Relaxed structures from a DFT study of the reaction Si2H6(g) → Si2H5* + H* (dissociative adsorption; Si2H5 goes to the Ge atom and H to the Si atom) at neighbouring atoms of two dimers in one row (bare Si and bare Ge) on clean Si(001)-2×1

They can include metastable forms and reference structures, such as a clean host or a free molecule. Learned potentials proposed many of the starting structures, and made any amorphous part.

A slab (GeH38Si113), relaxed in r2SCAN+rVV10 with the first 64 atoms held:
152
Lattice="15.3748 0 0 0 15.3748 0 0 0 27.5" pbc="T T F"
H 1.922 0.789 6
H 5.766 0.789 6
H 9.609 0.789 6
H 13.453 0.789 6
H 1.922 3.055 6
H 5.766 3.055 6
H 9.609 3.055 6
H 13.453 3.055 6
H 1.922 4.633 6
H 5.766 4.633 6
H 9.609 4.633 6
H 13.453 4.633 6
H 1.922 6.899 6
H 5.766 6.899 6
H 9.609 6.899 6
H 13.453 6.899 6
H 1.922 8.476 6
H 5.766 8.476 6
H 9.609 8.476 6
H 13.453 8.476 6
H 1.922 10.742 6
H 5.766 10.742 6
H 9.609 10.742 6
H 13.453 10.742 6
H 1.922 12.32 6
H 5.766 12.32 6
H 9.609 12.32 6
H 13.453 12.32 6
H 1.922 14.586 6
H 5.766 14.586 6
H 9.609 14.586 6
H 13.453 14.586 6
Si 1.922 1.922 6.968
Si 5.766 1.922 6.968
Si 9.609 1.922 6.968
Si 13.453 1.922 6.968
Si 1.922 5.766 6.968
Si 5.766 5.766 6.968
Si 9.609 5.766 6.968
Si 13.453 5.766 6.968
Si 1.922 9.609 6.968
Si 5.766 9.609 6.968
Si 9.609 9.609 6.968
Si 13.453 9.609 6.968
Si 1.922 13.453 6.968
Si 5.766 13.453 6.968
Si 9.609 13.453 6.968
Si 13.453 13.453 6.968
Si 0 1.922 8.327
Si 3.844 1.922 8.327
Si 7.687 1.922 8.327
Si 11.531 1.922 8.327
Si 0 5.766 8.327
Si 3.844 5.766 8.327
Si 7.687 5.766 8.327
Si 11.531 5.766 8.327
Si 0 9.609 8.327
Si 3.844 9.609 8.327
Si 7.687 9.609 8.327
Si 11.531 9.609 8.327
Si 0 13.453 8.327
Si 3.844 13.453 8.327
Si 7.687 13.453 8.327
Si 11.531 13.453 8.327
Si 3.909 0 9.68
Si 7.674 -0.001 9.687
Si 11.59 -0.001 9.687
Si 15.358 0 9.685
Si 3.861 3.844 9.686
Si 7.627 3.845 9.683
Si 11.549 3.842 9.683
Si 15.311 3.844 9.683
Si 3.908 7.687 9.679
Si 7.674 7.689 9.687
Si 11.593 7.689 9.682
Si 15.356 7.686 9.682
Si 3.861 11.531 9.686
Si 7.625 11.531 9.683
Si 11.546 11.532 9.685
Si 15.309 11.532 9.679
Si 1.955 -0.001 10.939
Si 1.891 3.844 10.942
Si 9.583 3.843 10.94
Si 1.951 7.684 10.934
Si 9.643 7.696 10.948
Si 1.889 11.531 10.937
Si 9.58 11.528 10.944
Si 9.638 15.366 10.956
Si 5.794 0.002 11.139
Si 13.481 0.002 11.141
Si 5.739 3.847 11.142
Si 13.423 3.843 11.141
Si 5.792 7.687 11.136
Si 13.481 7.686 11.137
Si 5.738 11.53 11.143
Si 13.424 11.532 11.137
Si 1.923 1.921 12.267
Si 9.605 1.922 12.272
Si 1.921 5.769 12.268
Si 9.612 5.764 12.259
Si 1.914 9.606 12.257
Si 9.601 9.618 12.28
Si 9.6 13.439 12.284
Si 1.922 13.451 12.267
Si 5.768 1.924 12.548
Si 13.442 5.765 12.547
Si 5.768 9.604 12.546
Si 13.445 9.61 12.538
Si 5.767 13.456 12.546
Si 13.455 13.454 12.546
Si 13.449 1.922 12.551
Si 5.772 5.77 12.55
Si 3.74 1.817 13.8
Si 11.421 1.822 13.805
Si 0.106 2.024 13.802
Si 7.789 2.037 13.81
Si 0.097 5.656 13.797
Si 7.816 5.672 13.776
Si 3.74 5.875 13.802
Si 11.418 5.89 13.805
Si 3.731 9.503 13.783
Si 11.43 9.496 13.805
Si 0.097 9.72 13.791
Si 7.796 9.697 13.795
Si 0.107 13.346 13.803
Si 7.78 13.346 13.816
Si 11.432 13.547 13.803
Si 3.741 13.562 13.801
Si 8.665 0.001 14.527
Si 2.857 3.845 14.534
Si 10.538 3.858 14.529
Si 0.967 7.689 14.528
Si 2.855 11.532 14.528
Si 10.567 11.519 14.548
Si 0.998 15.373 14.536
Si 8.615 7.686 14.681
Si 8.315 3.864 15.247
Si 3.194 7.697 15.244
Si 10.888 15.371 15.245
Si 3.224 0.001 15.261
Si 0.632 3.843 15.254
Si 10.935 7.693 15.306
Si 0.631 11.527 15.257
Ge 8.278 11.515 15.389
H 5.971 6.463 16.279
H 8.001 7.774 16.369
H 5.301 10.173 16.396
Si 6.702 7.411 17.147
Si 5.633 9.435 17.64
H 7.24 6.714 18.341
H 4.402 9.127 18.407
H 6.561 10.237 18.475

A slab (GeH38Si113), relaxed in r2SCAN+rVV10 with the first 64 atoms held:
152
Lattice="15.3748 0 0 0 15.3748 0 0 0 27.5" pbc="T T F"
H 1.922 0.789 6
H 5.766 0.789 6
H 9.609 0.789 6
H 13.453 0.789 6
H 1.922 3.055 6
H 5.766 3.055 6
H 9.609 3.055 6
H 13.453 3.055 6
H 1.922 4.633 6
H 5.766 4.633 6
H 9.609 4.633 6
H 13.453 4.633 6
H 1.922 6.899 6
H 5.766 6.899 6
H 9.609 6.899 6
H 13.453 6.899 6
H 1.922 8.476 6
H 5.766 8.476 6
H 9.609 8.476 6
H 13.453 8.476 6
H 1.922 10.742 6
H 5.766 10.742 6
H 9.609 10.742 6
H 13.453 10.742 6
H 1.922 12.32 6
H 5.766 12.32 6
H 9.609 12.32 6
H 13.453 12.32 6
H 1.922 14.586 6
H 5.766 14.586 6
H 9.609 14.586 6
H 13.453 14.586 6
Si 1.922 1.922 6.968
Si 5.766 1.922 6.968
Si 9.609 1.922 6.968
Si 13.453 1.922 6.968
Si 1.922 5.766 6.968
Si 5.766 5.766 6.968
Si 9.609 5.766 6.968
Si 13.453 5.766 6.968
Si 1.922 9.609 6.968
Si 5.766 9.609 6.968
Si 9.609 9.609 6.968
Si 13.453 9.609 6.968
Si 1.922 13.453 6.968
Si 5.766 13.453 6.968
Si 9.609 13.453 6.968
Si 13.453 13.453 6.968
Si 0 1.922 8.327
Si 3.844 1.922 8.327
Si 7.687 1.922 8.327
Si 11.531 1.922 8.327
Si 0 5.766 8.327
Si 3.844 5.766 8.327
Si 7.687 5.766 8.327
Si 11.531 5.766 8.327
Si 0 9.609 8.327
Si 3.844 9.609 8.327
Si 7.687 9.609 8.327
Si 11.531 9.609 8.327
Si 0 13.453 8.327
Si 3.844 13.453 8.327
Si 7.687 13.453 8.327
Si 11.531 13.453 8.327
Si 3.906 0 9.679
Si 15.357 0 9.684
Si 3.859 3.844 9.685
Si 7.626 3.845 9.683
Si 11.549 3.843 9.685
Si 15.309 3.844 9.683
Si 3.908 7.686 9.679
Si 7.676 7.688 9.688
Si 11.594 7.688 9.683
Si 15.359 7.687 9.685
Si 3.861 11.531 9.684
Si 7.625 11.531 9.682
Si 11.549 11.532 9.684
Si 15.311 11.532 9.68
Si 7.673 15.373 9.687
Si 11.59 15.373 9.686
Si 1.953 0 10.937
Si 1.889 3.845 10.941
Si 9.582 3.845 10.942
Si 1.955 7.687 10.938
Si 1.891 11.53 10.938
Si 9.581 11.531 10.94
Si 9.645 7.691 10.951
Si 9.639 15.365 10.954
Si 5.79 -0.001 11.135
Si 13.48 0.002 11.141
Si 5.737 3.846 11.14
Si 13.423 3.847 11.144
Si 5.792 7.686 11.136
Si 13.482 7.686 11.139
Si 5.737 11.53 11.14
Si 13.427 11.533 11.138
Si 1.92 1.921 12.266
Si 9.604 1.922 12.268
Si 1.922 5.767 12.268
Si 9.611 5.762 12.271
Si 1.922 9.609 12.266
Si 9.605 9.62 12.272
Si 9.6 13.439 12.284
Si 1.922 13.452 12.264
Si 5.76 1.92 12.54
Si 5.768 5.768 12.549
Si 5.766 9.604 12.542
Si 13.453 9.611 12.541
Si 5.765 13.454 12.545
Si 13.454 13.455 12.547
Si 13.449 1.923 12.551
Si 13.445 5.769 12.554
Si 3.737 1.815 13.798
Si 11.419 1.825 13.802
Si 0.105 2.026 13.803
Si 7.78 2.026 13.793
Si 0.104 5.662 13.802
Si 7.806 5.664 13.781
Si 3.741 5.876 13.803
Si 11.421 5.893 13.819
Si 3.74 9.503 13.798
Si 11.432 9.511 13.797
Si 0.105 9.716 13.799
Si 7.797 9.703 13.78
Si 0.108 13.346 13.8
Si 7.777 13.34 13.814
Si 3.738 13.561 13.797
Si 11.431 13.552 13.807
Si 0.997 -0.001 14.535
Si 2.857 3.845 14.533
Si 10.537 3.859 14.531
Si 0.988 7.689 14.54
Si 2.853 11.532 14.531
Si 8.658 15.37 14.522
Si 10.557 11.527 14.55
Si 8.599 7.689 14.677
Si 10.88 0.002 15.244
Si 8.304 3.84 15.239
Si 3.222 0 15.259
Si 0.633 3.844 15.253
Si 3.217 7.691 15.26
Si 10.918 7.713 15.292
Si 0.63 11.531 15.259
Ge 8.264 11.509 15.39
H 7.811 7.908 16.251
H 6.252 6.146 16.771
H 10.167 5.491 17.358
Si 7.314 6.967 17.392
H 6.718 7.985 18.294
Si 9.141 5.86 18.355
H 8.61 4.654 19.038
H 9.721 6.791 19.356

A slab (GeH38Si113), relaxed in r2SCAN+rVV10 with the first 64 atoms held:
152
Lattice="15.3748 0 0 0 15.3748 0 0 0 27.5" pbc="T T F"
H 1.922 0.789 6
H 5.766 0.789 6
H 9.609 0.789 6
H 13.453 0.789 6
H 1.922 3.055 6
H 5.766 3.055 6
H 9.609 3.055 6
H 13.453 3.055 6
H 1.922 4.633 6
H 5.766 4.633 6
H 9.609 4.633 6
H 13.453 4.633 6
H 1.922 6.899 6
H 5.766 6.899 6
H 9.609 6.899 6
H 13.453 6.899 6
H 1.922 8.476 6
H 5.766 8.476 6
H 9.609 8.476 6
H 13.453 8.476 6
H 1.922 10.742 6
H 5.766 10.742 6
H 9.609 10.742 6
H 13.453 10.742 6
H 1.922 12.32 6
H 5.766 12.32 6
H 9.609 12.32 6
H 13.453 12.32 6
H 1.922 14.586 6
H 5.766 14.586 6
H 9.609 14.586 6
H 13.453 14.586 6
Si 1.922 1.922 6.968
Si 5.766 1.922 6.968
Si 9.609 1.922 6.968
Si 13.453 1.922 6.968
Si 1.922 5.766 6.968
Si 5.766 5.766 6.968
Si 9.609 5.766 6.968
Si 13.453 5.766 6.968
Si 1.922 9.609 6.968
Si 5.766 9.609 6.968
Si 9.609 9.609 6.968
Si 13.453 9.609 6.968
Si 1.922 13.453 6.968
Si 5.766 13.453 6.968
Si 9.609 13.453 6.968
Si 13.453 13.453 6.968
Si 0 1.922 8.327
Si 3.844 1.922 8.327
Si 7.687 1.922 8.327
Si 11.531 1.922 8.327
Si 0 5.766 8.327
Si 3.844 5.766 8.327
Si 7.687 5.766 8.327
Si 11.531 5.766 8.327
Si 0 9.609 8.327
Si 3.844 9.609 8.327
Si 7.687 9.609 8.327
Si 11.531 9.609 8.327
Si 0 13.453 8.327
Si 3.844 13.453 8.327
Si 7.687 13.453 8.327
Si 11.531 13.453 8.327
Si 3.906 0 9.679
Si 7.673 -0.001 9.688
Si 11.589 -0.001 9.686
Si 15.356 0.001 9.685
Si 3.859 3.844 9.684
Si 7.625 3.845 9.683
Si 11.551 3.842 9.682
Si 15.311 3.843 9.681
Si 3.908 7.687 9.679
Si 7.674 7.688 9.689
Si 11.593 7.689 9.684
Si 15.359 7.687 9.684
Si 3.862 11.53 9.686
Si 7.624 11.531 9.683
Si 11.546 11.531 9.685
Si 15.312 11.532 9.679
Si 1.952 0.001 10.938
Si 1.89 3.844 10.939
Si 9.584 3.839 10.937
Si 1.955 7.687 10.938
Si 1.89 11.53 10.938
Si 9.578 11.526 10.943
Si 9.642 7.693 10.953
Si 9.638 15.366 10.957
Si 5.789 0.001 11.136
Si 13.479 0.004 11.141
Si 5.735 3.844 11.138
Si 13.426 3.844 11.139
Si 5.791 7.688 11.138
Si 13.482 7.687 11.138
Si 5.738 11.529 11.144
Si 13.427 11.534 11.135
Si 1.919 1.922 12.266
Si 9.6 1.923 12.274
Si 1.923 5.766 12.266
Si 9.612 5.757 12.261
Si 1.922 9.608 12.266
Si 9.593 9.617 12.283
Si 9.599 13.438 12.283
Si 1.92 13.453 12.264
Si 5.759 1.921 12.544
Si 5.765 5.767 12.545
Si 13.453 5.764 12.546
Si 13.457 9.613 12.537
Si 5.762 13.457 12.544
Si 13.454 13.455 12.545
Si 13.448 1.926 12.552
Si 5.769 9.604 12.552
Si 3.734 1.816 13.8
Si 11.418 1.832 13.806
Si 0.103 2.031 13.802
Si 7.778 2.038 13.804
Si 0.106 5.659 13.8
Si 7.808 5.652 13.766
Si 3.739 5.875 13.802
Si 11.428 5.875 13.802
Si 3.738 9.502 13.8
Si 11.435 9.525 13.79
Si 0.105 9.716 13.8
Si 7.793 9.702 13.81
Si 0.105 13.347 13.799
Si 7.777 13.352 13.809
Si 3.735 13.563 13.799
Si 11.431 13.554 13.805
Si 0.99 0.001 14.535
Si 8.659 0.006 14.523
Si 2.852 3.846 14.535
Si 10.527 3.859 14.545
Si 0.989 7.688 14.537
Si 2.853 11.532 14.532
Si 10.555 11.535 14.556
Si 8.589 7.672 14.679
Si 10.883 0.004 15.242
Si 10.92 7.705 15.245
Si 3.214 0.002 15.259
Si 0.628 3.845 15.261
Si 8.288 3.857 15.258
Si 3.215 7.689 15.261
Si 0.628 11.532 15.257
Ge 8.262 11.531 15.397
H 7.83 7.418 16.239
H 10.543 5.342 17.178
H 8.911 9.165 17.526
Si 8.455 7.762 17.64
Si 10.092 6.215 18.286
H 7.196 7.715 18.433
H 11.223 6.983 18.857
H 9.491 5.364 19.349

A slab (GeH40Si113), relaxed in r2SCAN+rVV10 with the first 64 atoms held:
154
Lattice="15.3748 0 0 0 15.3748 0 0 0 27.5" pbc="T T F"
H 1.922 0.789 6
H 5.766 0.789 6
H 9.609 0.789 6
H 13.453 0.789 6
H 1.922 3.055 6
H 5.766 3.055 6
H 9.609 3.055 6
H 13.453 3.055 6
H 1.922 4.633 6
H 5.766 4.633 6
H 9.609 4.633 6
H 13.453 4.633 6
H 1.922 6.899 6
H 5.766 6.899 6
H 9.609 6.899 6
H 13.453 6.899 6
H 1.922 8.476 6
H 5.766 8.476 6
H 9.609 8.476 6
H 13.453 8.476 6
H 1.922 10.742 6
H 5.766 10.742 6
H 9.609 10.742 6
H 13.453 10.742 6
H 1.922 12.32 6
H 5.766 12.32 6
H 9.609 12.32 6
H 13.453 12.32 6
H 1.922 14.586 6
H 5.766 14.586 6
H 9.609 14.586 6
H 13.453 14.586 6
Si 1.922 1.922 6.968
Si 5.766 1.922 6.968
Si 9.609 1.922 6.968
Si 13.453 1.922 6.968
Si 1.922 5.766 6.968
Si 5.766 5.766 6.968
Si 9.609 5.766 6.968
Si 13.453 5.766 6.968
Si 1.922 9.609 6.968
Si 5.766 9.609 6.968
Si 9.609 9.609 6.968
Si 13.453 9.609 6.968
Si 1.922 13.453 6.968
Si 5.766 13.453 6.968
Si 9.609 13.453 6.968
Si 13.453 13.453 6.968
Si 0 1.922 8.327
Si 3.844 1.922 8.327
Si 7.687 1.922 8.327
Si 11.531 1.922 8.327
Si 0 5.766 8.327
Si 3.844 5.766 8.327
Si 7.687 5.766 8.327
Si 11.531 5.766 8.327
Si 0 9.609 8.327
Si 3.844 9.609 8.327
Si 7.687 9.609 8.327
Si 11.531 9.609 8.327
Si 0 13.453 8.327
Si 3.844 13.453 8.327
Si 7.687 13.453 8.327
Si 11.531 13.453 8.327
Si 3.896 0.002 9.68
Si 7.676 0.002 9.686
Si 15.351 0 9.689
Si 3.865 3.844 9.685
Si 7.632 3.845 9.687
Si 11.548 3.842 9.686
Si 15.316 3.843 9.678
Si 3.896 7.686 9.678
Si 7.666 7.687 9.679
Si 11.589 7.69 9.686
Si 15.353 7.687 9.686
Si 3.86 11.532 9.683
Si 7.638 11.529 9.681
Si 11.558 11.531 9.684
Si 15.313 11.533 9.679
Si 11.591 15.372 9.692
Si 1.944 -0.001 10.946
Si 1.894 3.846 10.937
Si 1.944 7.689 10.943
Si 9.63 7.694 10.941
Si 1.89 11.535 10.938
Si 9.594 11.52 10.944
Si 9.586 3.845 10.955
Si 9.637 15.368 10.96
Si 5.788 0.015 11.124
Si 5.743 3.847 11.143
Si 13.43 3.837 11.134
Si 5.784 7.674 11.123
Si 13.477 7.697 11.148
Si 5.746 11.531 11.127
Si 13.434 11.535 11.144
Si 13.478 15.363 11.159
Si 1.917 1.927 12.263
Si 9.61 1.92 12.291
Si 1.924 5.765 12.268
Si 9.581 5.776 12.26
Si 1.913 9.613 12.26
Si 9.615 9.606 12.267
Si 9.641 13.436 12.267
Si 1.914 13.453 12.27
Si 5.766 1.926 12.55
Si 13.471 5.76 12.535
Si 5.756 9.599 12.513
Si 5.745 13.468 12.514
Si 13.454 1.922 12.555
Si 5.774 5.765 12.552
Si 13.469 9.621 12.561
Si 13.454 13.44 12.58
Si 3.73 9.505 13.749
Si 7.787 9.578 13.734
Si 7.778 13.448 13.735
Si 3.735 1.827 13.793
Si 11.433 1.809 13.826
Si 0.108 2.028 13.804
Si 7.785 2.045 13.825
Si 0.114 5.661 13.807
Si 7.81 5.707 13.794
Si 11.429 5.796 13.754
Si 3.745 5.88 13.8
Si 11.415 9.609 13.783
Si 0.127 9.741 13.826
Si 0.12 13.32 13.831
Si 11.402 13.495 13.817
Si 3.728 13.563 13.768
Si 8.716 0.046 14.549
Si 10.497 3.812 14.547
Si 2.855 3.855 14.537
Si 0.999 7.699 14.527
Si 0.988 15.365 14.522
Si 2.979 11.529 14.663
Si 8.368 7.665 14.976
Si 10.773 7.689 14.998
Ge 8.368 11.517 15.027
Si 10.833 11.537 15.013
Si 3.21 0.003 15.227
Si 8.282 3.876 15.247
Si 3.229 7.71 15.235
Si 10.932 15.347 15.245
Si 0.632 3.843 15.264
Si 0.67 11.529 15.337
H 4.115 11.278 16.161
H 7.84 7.686 16.372
H 11.321 7.663 16.386
H 11.342 11.516 16.416
H 4.781 13.448 16.961
Si 7.268 11.419 17.139
Si 4.988 12.003 17.219
H 7.413 10.058 17.72
H 7.856 12.399 18.095
H 4.359 11.619 18.507

A slab (GeH38Si113), relaxed in r2SCAN+rVV10 with the first 64 atoms held:
152
Lattice="15.3748 0 0 0 15.3748 0 0 0 27.5" pbc="T T F"
H 1.922 0.789 6
H 5.766 0.789 6
H 9.609 0.789 6
H 13.453 0.789 6
H 1.922 3.055 6
H 5.766 3.055 6
H 9.609 3.055 6
H 13.453 3.055 6
H 1.922 4.633 6
H 5.766 4.633 6
H 9.609 4.633 6
H 13.453 4.633 6
H 1.922 6.899 6
H 5.766 6.899 6
H 9.609 6.899 6
H 13.453 6.899 6
H 1.922 8.476 6
H 5.766 8.476 6
H 9.609 8.476 6
H 13.453 8.476 6
H 1.922 10.742 6
H 5.766 10.742 6
H 9.609 10.742 6
H 13.453 10.742 6
H 1.922 12.32 6
H 5.766 12.32 6
H 9.609 12.32 6
H 13.453 12.32 6
H 1.922 14.586 6
H 5.766 14.586 6
H 9.609 14.586 6
H 13.453 14.586 6
Si 1.922 1.922 6.968
Si 5.766 1.922 6.968
Si 9.609 1.922 6.968
Si 13.453 1.922 6.968
Si 1.922 5.766 6.968
Si 5.766 5.766 6.968
Si 9.609 5.766 6.968
Si 13.453 5.766 6.968
Si 1.922 9.609 6.968
Si 5.766 9.609 6.968
Si 9.609 9.609 6.968
Si 13.453 9.609 6.968
Si 1.922 13.453 6.968
Si 5.766 13.453 6.968
Si 9.609 13.453 6.968
Si 13.453 13.453 6.968
Si 0 1.922 8.327
Si 3.844 1.922 8.327
Si 7.687 1.922 8.327
Si 11.531 1.922 8.327
Si 0 5.766 8.327
Si 3.844 5.766 8.327
Si 7.687 5.766 8.327
Si 11.531 5.766 8.327
Si 0 9.609 8.327
Si 3.844 9.609 8.327
Si 7.687 9.609 8.327
Si 11.531 9.609 8.327
Si 0 13.453 8.327
Si 3.844 13.453 8.327
Si 7.687 13.453 8.327
Si 11.531 13.453 8.327
Si 3.894 0.003 9.678
Si 7.673 0.001 9.683
Si 15.351 0 9.689
Si 3.863 3.844 9.683
Si 7.629 3.845 9.684
Si 11.547 3.843 9.686
Si 15.316 3.843 9.678
Si 3.896 7.685 9.677
Si 7.67 7.687 9.682
Si 11.588 7.69 9.689
Si 15.354 7.687 9.685
Si 3.861 11.532 9.682
Si 7.642 11.528 9.686
Si 11.557 11.53 9.686
Si 15.314 11.533 9.678
Si 11.59 15.372 9.692
Si 1.943 -0.001 10.945
Si 1.894 3.846 10.938
Si 1.944 7.686 10.943
Si 1.892 11.534 10.937
Si 9.582 3.842 10.951
Si 9.633 7.689 10.952
Si 9.599 11.515 10.955
Si 9.633 15.365 10.958
Si 5.785 0.017 11.12
Si 5.74 3.848 11.139
Si 13.431 3.836 11.133
Si 5.783 7.674 11.121
Si 13.479 7.696 11.147
Si 5.746 11.532 11.126
Si 13.436 11.538 11.143
Si 13.478 15.366 11.158
Si 1.919 1.926 12.263
Si 9.604 1.918 12.282
Si 1.927 5.764 12.269
Si 9.576 5.768 12.267
Si 1.914 9.611 12.257
Si 9.611 9.6 12.288
Si 9.637 13.434 12.272
Si 1.917 13.452 12.268
Si 5.764 1.927 12.545
Si 5.771 5.764 12.55
Si 13.479 5.76 12.533
Si 5.751 9.599 12.511
Si 5.742 13.471 12.509
Si 13.455 1.924 12.556
Si 13.482 9.623 12.557
Si 13.46 13.443 12.578
Si 3.729 9.504 13.747
Si 7.773 9.577 13.742
Si 7.771 13.454 13.732
Si 3.736 1.828 13.794
Si 11.426 1.82 13.814
Si 0.111 2.032 13.804
Si 7.781 2.052 13.818
Si 0.118 5.66 13.809
Si 7.802 5.702 13.795
Si 11.442 5.794 13.756
Si 3.746 5.879 13.802
Si 11.442 9.619 13.792
Si 0.134 9.743 13.828
Si 0.126 13.32 13.829
Si 11.412 13.515 13.814
Si 3.73 13.565 13.768
Si 8.707 0.052 14.539
Si 10.491 3.822 14.541
Si 2.856 3.855 14.54
Si 1.001 7.699 14.529
Si 0.991 15.368 14.521
Si 2.982 11.53 14.661
Si 10.754 7.691 14.936
Si 8.355 7.661 14.974
Ge 8.355 11.522 15.025
Si 10.815 11.551 14.964
Si 3.213 0.004 15.227
Si 3.229 7.71 15.235
Si 10.92 15.365 15.237
Si 0.633 3.844 15.267
Si 8.275 3.875 15.252
Si 0.672 11.533 15.341
H 4.138 11.263 16.153
H 7.843 7.677 16.375
H 4.769 13.44 16.969
Si 7.279 11.439 17.149
Si 4.99 11.995 17.221
H 7.442 10.086 17.743
H 7.869 12.438 18.085
H 4.359 11.599 18.504
